Relaxed structures from a DFT study of Ga on W's site at the 1/2⟨111⟩ edge dislocation in W (Im-3m)

They can include metastable forms and reference structures, such as a clean host or a free molecule. Learned potentials proposed many of the starting structures, and made any amorphous part.

The defect in the dipole's cell (GaW608), relaxed in PBEsol with the first 428 atoms held:
609
Lattice="39.8148 0 0 0.4843 31.2347 -2.5757 0 0 7.7272" pbc="T T T"
W 19.298 15.622 -1.289
W 0.711 15.689 -1.291
W 3.355 15.82 -1.294
W 16.659 15.759 -1.286
W 6.01 15.929 -1.294
W 14.012 15.882 -1.284
W 8.679 15.984 -1.291
W 11.351 15.967 -1.287
W 3.272 20.339 -1.292
W 16.762 20.297 -1.286
W 5.967 20.417 -1.292
W 11.377 20.444 -1.288
W 14.076 20.389 -1.286
W 8.672 20.455 -1.29
W 3.152 24.807 -1.289
W 16.925 24.777 -1.291
W 5.909 24.88 -1.291
W 8.663 24.918 -1.29
W 11.415 24.911 -1.289
W 14.168 24.861 -1.289
W 19.92 29.047 -1.291
W 40.011 29.091 -1.287
W 3.028 29.21 -1.289
W 17.08 29.177 -1.29
W 5.849 29.31 -1.29
W 14.257 29.289 -1.29
W 8.653 29.368 -1.291
W 11.45 29.361 -1.29
W 5.374 9.097 -0.057
W 7.901 9.272 -0.063
W 0.574 0.068 -0.001
W 17.627 0.074 -0.002
W 3.426 0.197 -0.001
W 14.772 0.211 -0.003
W 6.273 0.311 -0.003
W 11.928 0.324 0
W 9.102 0.365 -0.002
W 26.237 4.12 -0.001
W 29.012 4.095 0
W 31.789 4.123 0.001
W 23.455 4.192 0
W 34.573 4.195 0
W 20.657 4.295 0.002
W 37.372 4.295 -0.003
W 0.37 4.408 -0.006
W 17.84 4.415 0.005
W 3.21 4.536 -0.01
W 14.991 4.553 0.006
W 6.105 4.687 -0.01
W 12.079 4.715 -0.001
W 9.093 4.819 0
W 23.569 8.638 -0.002
W 26.292 8.576 -0.002
W 29.019 8.553 -0.001
W 31.748 8.574 0.001
W 34.474 8.634 0.002
W 20.855 8.729 0.001
W 37.193 8.722 -0.002
W 18.154 8.838 0.008
W 39.901 8.827 -0.008
W 2.76 8.949 -0.023
W 15.489 8.968 0.026
W 10.375 9.293 0.041
W 37.052 13.234 0.002
W 21.007 13.252 -0.003
W 18.364 13.384 -0.001
W 39.701 13.363 0
W 2.523 13.502 -0.004
W 15.731 13.528 0.002
W 5.157 13.643 -0.005
W 7.801 13.742 -0.004
W 13.098 13.666 0.002
W 10.452 13.753 0
W 18.472 17.949 0.001
W 2.43 18.047 -0.005
W 5.097 18.148 -0.005
W 15.82 18.071 0.002
W 7.779 18.21 -0.003
W 10.468 18.217 0
W 13.151 18.166 0.002
W 18.644 22.481 -0.005
W 2.308 22.552 -0.002
W 5.031 22.632 -0.004
W 15.933 22.578 -0.001
W 7.758 22.681 -0.003
W 10.486 22.687 -0.001
W 13.212 22.651 0
W 18.875 26.91 -0.005
W 2.158 26.983 0
W 16.072 27.02 -0.002
W 4.952 27.076 -0.002
W 7.733 27.134 -0.003
W 10.508 27.145 -0.002
W 13.285 27.104 -0.001
W 21.919 31.124 0
W 36.119 31.087 -0.002
W 38.972 31.217 -0.001
W 12.895 9.13 0.063
W 7.845 6.914 1.249
W 25.276 1.925 1.288
W 28.078 1.872 1.288
W 30.875 1.887 1.288
W 22.458 2.027 1.288
W 33.685 1.962 1.288
W 36.509 2.071 1.286
W 19.623 2.152 1.289
W 39.346 2.193 1.285
W 2.385 2.325 1.284
W 16.77 2.29 1.288
W 13.895 2.44 1.286
W 5.261 2.468 1.286
W 8.141 2.579 1.282
W 11.014 2.568 1.288
W 28.098 6.325 1.287
W 30.85 6.332 1.288
W 22.591 6.436 1.289
W 25.346 6.362 1.287
W 33.605 6.383 1.288
W 19.829 6.534 1.292
W 36.365 6.465 1.286
W 17.058 6.646 1.3
W 39.13 6.564 1.281
W 2.091 6.674 1.271
W 4.908 6.789 1.259
W 14.248 6.765 1.31
W 11.331 6.902 1.325
W 25.418 10.831 1.284
W 28.12 10.79 1.286
W 30.826 10.796 1.288
W 33.528 10.847 1.29
W 22.728 10.913 1.284
W 36.219 10.936 1.29
W 20.054 11.022 1.287
W 38.894 11.047 1.287
W 17.401 11.149 1.293
W 1.731 11.175 1.279
W 4.355 11.326 1.27
W 14.775 11.3 1.302
W 6.958 11.479 1.267
W 9.565 11.543 1.288
W 12.173 11.461 1.306
W 20.178 15.576 1.285
W 1.592 15.734 1.284
W 17.539 15.714 1.289
W 14.896 15.844 1.292
W 4.239 15.86 1.281
W 12.24 15.945 1.29
W 6.899 15.955 1.283
W 9.57 15.986 1.287
W 1.483 20.271 1.284
W 17.653 20.261 1.288
W 4.169 20.369 1.283
W 6.868 20.435 1.285
W 12.278 20.431 1.289
W 14.973 20.361 1.29
W 9.574 20.457 1.287
W 1.309 24.746 1.289
W 17.845 24.745 1.283
W 4.072 24.835 1.286
W 15.086 24.836 1.286
W 6.828 24.898 1.285
W 9.58 24.921 1.286
W 12.332 24.899 1.287
W 20.871 29.001 1.285
W 1.141 29.131 1.288
W 18.025 29.135 1.285
W 3.97 29.246 1.286
W 6.786 29.336 1.285
W 12.383 29.343 1.285
W 15.196 29.255 1.286
W 9.586 29.374 1.285
W 3.644 8.994 2.544
W 6.228 9.16 2.504
W 8.746 9.3 2.54
W 18.579 0.028 2.575
W 1.525 0.112 2.575
W 4.377 0.238 2.574
W 15.724 0.166 2.573
W 7.218 0.338 2.571
W 12.874 0.291 2.574
W 10.042 0.362 2.574
W 27.163 4.106 2.575
W 29.937 4.099 2.576
W 32.716 4.143 2.576
W 24.384 4.164 2.575
W 35.505 4.226 2.575
W 21.591 4.258 2.577
W 38.308 4.331 2.572
W 1.313 4.449 2.568
W 18.781 4.373 2.579
W 15.946 4.505 2.583
W 4.167 4.583 2.566
W 7.089 4.737 2.574
W 13.058 4.661 2.581
W 10.076 4.81 2.566
W 24.476 8.614 2.573
W 27.2 8.563 2.574
W 29.928 8.555 2.576
W 32.656 8.59 2.577
W 21.758 8.696 2.575
W 35.381 8.661 2.577
W 19.052 8.8 2.581
W 38.098 8.755 2.572
W 0.982 8.865 2.564
W 16.375 8.921 2.593
W 13.754 9.07 2.625
W 11.222 9.255 2.642
W 21.891 13.211 2.572
W 19.244 13.339 2.574
W 37.936 13.276 2.577
W 0.766 13.408 2.574
W 16.608 13.479 2.577
W 3.401 13.55 2.571
W 13.976 13.623 2.578
W 6.037 13.683 2.571
W 11.336 13.732 2.577
W 8.685 13.758 2.573
W 19.353 17.905 2.576
W 0.66 17.966 2.572
W 16.705 18.033 2.577
W 3.317 18.084 2.57
W 14.043 18.138 2.578
W 5.99 18.174 2.571
W 8.675 18.219 2.573
W 11.364 18.205 2.576
W 16.838 22.548 2.574
W 3.215 22.581 2.572
W 14.12 22.63 2.576
W 5.939 22.653 2.572
W 8.667 22.688 2.573
W 11.395 22.68 2.575
W 19.814 26.871 2.57
W 40.102 26.911 2.577
W 3.09 27.016 2.574
W 17.005 26.986 2.572
W 5.88 27.1 2.573
W 8.658 27.144 2.573
W 11.433 27.137 2.574
W 14.212 27.08 2.574
W 22.871 31.078 2.576
W 37.07 31.13 2.574
W 20.015 31.216 2.575
W 3.022 6.712 3.841
W 5.87 6.835 3.829
W 5.223 11.382 3.842
W 7.826 11.514 3.846
W 26.212 1.9 3.864
W 29.01 1.869 3.864
W 31.81 1.906 3.864
W 23.399 1.989 3.863
W 34.625 1.996 3.863
W 20.57 2.109 3.864
W 37.454 2.111 3.861
W 0.48 2.236 3.86
W 17.724 2.243 3.864
W 3.342 2.372 3.86
W 14.856 2.39 3.862
W 6.223 2.512 3.862
W 11.973 2.532 3.86
W 9.099 2.584 3.859
W 26.263 6.345 3.862
W 29.015 6.322 3.863
W 31.768 6.345 3.864
W 23.51 6.408 3.863
W 34.524 6.407 3.863
W 20.75 6.499 3.866
W 37.286 6.497 3.86
W 0.238 6.599 3.854
W 17.984 6.607 3.872
W 15.193 6.724 3.884
W 8.96 6.919 3.85
W 12.319 6.864 3.899
W 26.318 10.813 3.861
W 29.022 10.786 3.862
W 31.728 10.808 3.864
W 23.624 10.882 3.859
W 34.427 10.874 3.866
W 20.943 10.983 3.861
W 37.113 10.971 3.865
W 18.283 11.105 3.866
W 39.78 11.088 3.86
W 2.609 11.222 3.852
W 15.648 11.246 3.874
W 13.041 11.413 3.883
W 10.437 11.53 3.874
W 21.058 15.53 3.86
W 39.646 15.643 3.862
W 18.419 15.668 3.863
W 2.473 15.778 3.858
W 15.778 15.802 3.867
W 5.124 15.897 3.857
W 13.127 15.916 3.867
W 7.788 15.974 3.86
W 10.46 15.981 3.864
W 18.542 20.222 3.863
W 2.377 20.306 3.859
W 15.868 20.331 3.865
W 5.068 20.395 3.859
W 7.77 20.447 3.861
W 13.178 20.412 3.865
W 10.476 20.453 3.863
W 18.767 24.71 3.857
W 2.231 24.778 3.863
W 16.005 24.808 3.861
W 4.99 24.859 3.861
W 7.746 24.911 3.861
W 10.498 24.919 3.862
W 13.25 24.882 3.862
W 39.063 29.049 3.864
W 18.971 29.092 3.86
W 2.086 29.171 3.863
W 16.137 29.217 3.861
W 4.91 29.28 3.861
W 13.319 29.319 3.861
W 7.72 29.356 3.861
W 10.518 29.371 3.861
W 16.676 0.12 5.149
W 5.325 0.277 5.149
W 13.822 0.253 5.149
W 8.161 0.356 5.148
W 36.438 4.259 5.149
W 39.246 4.369 5.146
W 2.259 4.491 5.142
W 5.133 4.634 5.141
W 11.078 4.768 5.137
W 25.384 8.593 5.149
W 39.001 8.79 5.146
W 1.873 8.905 5.135
W 4.513 9.043 5.108
W 7.064 9.223 5.073
W 22.777 13.173 5.147
W 20.125 13.295 5.148
W 1.645 13.455 5.149
W 4.278 13.598 5.146
W 6.918 13.717 5.147
W 1.544 18.008 5.147
W 4.206 18.118 5.146
W 6.884 18.195 5.147
W 17.742 22.515 5.148
W 4.122 22.608 5.147
W 6.848 22.669 5.148
W 17.939 26.949 5.147
W 6.806 27.119 5.148
W 9.583 27.148 5.149
W 15.141 27.052 5.149
W 39.438 0.025 5.15
W 2.475 0.155 5.151
W 10.984 0.347 5.151
W 25.311 4.14 5.151
W 28.088 4.098 5.151
W 30.863 4.108 5.152
W 22.524 4.224 5.152
W 33.644 4.167 5.151
W 19.72 4.334 5.154
W 16.896 4.459 5.158
W 14.028 4.606 5.156
W 8.095 4.783 5.159
W 28.11 8.556 5.15
W 30.838 8.562 5.152
W 33.565 8.611 5.153
W 22.663 8.666 5.15
W 36.287 8.69 5.151
W 19.952 8.763 5.154
W 17.263 8.878 5.163
W 14.616 9.017 5.187
W 12.057 9.2 5.225
W 9.556 9.3 5.156
W 38.819 13.319 5.152
W 17.486 13.431 5.151
W 14.854 13.577 5.154
W 12.218 13.703 5.154
W 9.568 13.762 5.15
W 17.589 17.992 5.153
W 14.932 18.106 5.154
W 9.572 18.221 5.15
W 12.259 18.189 5.153
W 1.403 22.52 5.151
W 15.027 22.606 5.151
W 9.577 22.69 5.15
W 12.304 22.668 5.151
W 1.223 26.947 5.152
W 4.022 27.047 5.15
W 12.358 27.123 5.15
W 20.968 31.17 5.151
W 38.021 31.173 5.15
W 27.145 1.883 6.44
W 29.943 1.875 6.44
W 32.746 1.932 6.439
W 24.338 1.955 6.439
W 35.567 2.032 6.438
W 21.515 2.067 6.44
W 18.675 2.197 6.44
W 38.399 2.151 6.436
W 1.431 2.28 6.436
W 15.814 2.339 6.439
W 4.301 2.42 6.437
W 12.933 2.49 6.436
W 7.182 2.55 6.436
W 10.057 2.582 6.439
W 27.181 6.332 6.438
W 29.933 6.325 6.439
W 24.428 6.383 6.439
W 32.686 6.362 6.44
W 35.444 6.435 6.438
W 21.671 6.467 6.441
W 38.208 6.53 6.435
W 1.163 6.636 6.426
W 18.907 6.569 6.446
W 3.961 6.749 6.413
W 6.849 6.882 6.393
W 27.219 10.799 6.437
W 29.924 10.788 6.439
W 32.629 10.825 6.441
W 21.835 10.947 6.436
W 24.52 10.855 6.435
W 35.324 10.903 6.442
W 38.005 11.008 6.439
W 0.849 11.131 6.433
W 19.167 11.063 6.44
W 16.523 11.196 6.447
W 3.483 11.273 6.424
W 6.089 11.435 6.417
W 8.694 11.537 6.429
W 16.128 6.685 6.456
W 13.293 6.811 6.466
W 10.273 6.922 6.451
W 13.906 11.357 6.457
W 11.304 11.501 6.455
W 29.911 19.701 -1.283
W 27.305 19.759 -1.313
W 32.519 19.798 -1.264
W 24.705 19.9 -1.311
W 35.12 19.964 -1.272
W 22.084 20.053 -1.299
W 37.75 20.111 -1.282
W 0.592 20.234 -1.29
W 19.433 20.182 -1.291
W 28.271 24.315 -1.324
W 25.296 24.441 -1.319
W 34.615 24.489 -1.261
W 22.467 24.559 -1.308
W 37.426 24.606 -1.275
W 0.386 24.713 -1.285
W 19.689 24.673 -1.296
W 28.534 28.657 -1.29
W 31.399 28.678 -1.284
W 25.657 28.762 -1.287
W 34.28 28.811 -1.288
W 22.778 28.907 -1.29
W 37.157 28.959 -1.287
W 31.708 24.343 -1.247
W 26.573 22.058 -0.091
W 29.024 13.024 -0.001
W 31.712 13.047 0.001
W 23.665 13.14 -0.005
W 26.337 13.058 -0.004
W 34.39 13.122 0.004
W 29.029 17.484 -0.003
W 31.682 17.522 0.004
W 26.389 17.555 -0.006
W 34.321 17.641 0.005
W 23.749 17.676 -0.007
W 21.116 17.817 -0.002
W 36.954 17.785 0.003
W 39.594 17.922 -0.002
W 29.077 21.951 -0.014
W 24 22.235 -0.037
W 34.092 22.191 0.047
W 36.724 22.337 0.021
W 21.342 22.367 -0.016
W 39.411 22.453 0.003
W 30.471 26.428 0.002
W 27.501 26.482 0.004
W 24.559 26.645 -0.008
W 33.439 26.595 0.007
W 36.325 26.747 0.008
W 21.696 26.786 -0.009
W 39.161 26.873 0.003
W 27.611 30.897 -0.001
W 30.434 30.882 0.001
W 24.77 30.994 0
W 33.265 30.959 0.002
W 31.549 21.997 0.103
W 26.271 24.395 1.247
W 25.471 15.334 1.282
W 28.136 15.265 1.283
W 30.808 15.269 1.289
W 33.472 15.344 1.291
W 22.82 15.447 1.283
W 36.124 15.463 1.291
W 38.766 15.598 1.287
W 28.187 19.731 1.278
W 30.784 19.716 1.299
W 25.573 19.846 1.262
W 33.384 19.852 1.313
W 22.961 20.008 1.273
W 35.992 20.018 1.301
W 20.318 20.14 1.282
W 38.634 20.154 1.291
W 29.434 24.276 1.299
W 32.703 24.391 1.324
W 23.402 24.521 1.264
W 35.563 24.529 1.311
W 20.613 24.637 1.276
W 38.355 24.644 1.297
W 29.489 28.65 1.288
W 26.616 28.719 1.288
W 32.359 28.716 1.29
W 23.734 28.859 1.286
W 35.243 28.863 1.289
W 38.11 29.004 1.289
W 27.419 22.023 2.479
W 24.874 22.185 2.524
W 27.231 13.041 2.573
W 29.92 13.025 2.575
W 24.554 13.109 2.571
W 32.606 13.068 2.578
W 35.279 13.157 2.579
W 27.263 17.515 2.569
W 29.915 17.48 2.576
W 24.626 17.632 2.568
W 32.565 17.552 2.582
W 35.199 17.689 2.581
W 21.993 17.77 2.572
W 37.832 17.832 2.576
Ga 29.898 21.931 2.618
W 34.955 22.243 2.612
W 22.232 22.326 2.555
W 19.55 22.443 2.568
W 37.618 22.377 2.587
W 0.497 22.487 2.578
W 28.49 26.439 2.585
W 31.468 26.475 2.575
W 25.525 26.595 2.565
W 34.406 26.648 2.583
W 22.645 26.741 2.566
W 37.275 26.791 2.582
W 28.553 30.882 2.575
W 31.374 30.899 2.579
W 25.719 30.955 2.576
W 34.213 30.998 2.576
W 32.385 22.08 2.664
W 26.438 19.8 3.834
W 23.835 19.957 3.844
W 27.222 24.356 3.824
W 24.339 24.482 3.834
W 21.536 24.598 3.848
W 26.359 15.306 3.859
W 29.027 15.259 3.862
W 31.698 15.286 3.867
W 23.702 15.406 3.858
W 34.359 15.38 3.868
W 37.005 15.507 3.866
W 29.037 19.696 3.857
W 31.634 19.769 3.872
W 34.249 19.907 3.884
W 21.201 20.097 3.855
W 36.868 20.067 3.871
W 39.52 20.194 3.864
W 30.656 24.27 3.876
W 33.665 24.445 3.896
W 36.495 24.567 3.88
W 39.278 24.68 3.87
W 27.576 28.679 3.862
W 30.445 28.656 3.869
W 24.694 28.811 3.863
W 33.32 28.763 3.865
W 36.201 28.912 3.864
W 21.821 28.955 3.861
W 28.127 13.029 5.149
W 25.444 13.079 5.146
W 28.148 17.497 5.147
W 25.506 17.591 5.144
W 22.871 17.723 5.145
W 28.259 21.96 5.055
W 25.731 22.132 5.085
W 23.122 22.282 5.12
W 20.447 22.405 5.142
W 29.48 26.41 5.149
W 26.497 26.545 5.149
W 23.598 26.696 5.141
W 20.753 26.829 5.144
W 30.815 13.033 5.152
W 33.498 13.093 5.154
W 36.166 13.194 5.154
W 30.801 17.498 5.155
W 33.438 17.601 5.154
W 36.076 17.736 5.155
W 20.236 17.861 5.15
W 38.711 17.878 5.15
W 30.724 21.952 5.222
W 33.235 22.129 5.221
W 35.838 22.292 5.175
W 38.511 22.416 5.16
W 32.45 26.527 5.155
W 35.369 26.7 5.159
W 38.219 26.833 5.156
W 26.665 30.923 5.15
W 29.491 30.875 5.152
W 32.318 30.925 5.154
W 23.82 31.036 5.152
W 35.164 31.04 5.151
W 27.244 15.279 6.435
W 29.918 15.261 6.439
W 32.588 15.31 6.442
W 24.585 15.368 6.433
W 35.242 15.42 6.443
W 21.939 15.488 6.435
W 37.886 15.552 6.441
